Relaxed point defects in Zr3Sc2Pt2Ir (Ama2)

Each is one defect in a periodic cell, named by the atoms that it adds and removes. Nearby atoms may have rearranged, and its site needn't be the most stable one. Unless it was free, the lattice is the bulk crystal's, which may come from another functional.

One interstitial H atom (HIr2Pt4Sc4Zr6), relaxed in r2SCAN with the lattice free:
17
Lattice="-0.0052 -4.0489 -7.0843 0.0209 16.1957 14.1685 5.4733 16.2027 14.1685" pbc="T T T"
H 0.02 0.002 -0.138
Zr 0.025 4.051 2.326
Ir 1.408 5.638 4.239
Zr 0.03 8.1 4.678
Zr 2.756 8.103 4.694
Pt 1.386 8.942 7.044
Sc 4.112 10.184 7.025
Sc 1.418 11.142 8.821
Sc 4.105 13.162 8.821
Pt 1.397 13.767 9.882
Ir 4.11 14.617 11.323
Zr 1.417 15.265 12.386
Zr 4.116 17.137 12.386
Sc 1.416 18.169 14.11
Pt 4.142 19.411 14.128
Zr 2.772 20.25 16.484
Pt 4.141 22.684 16.966
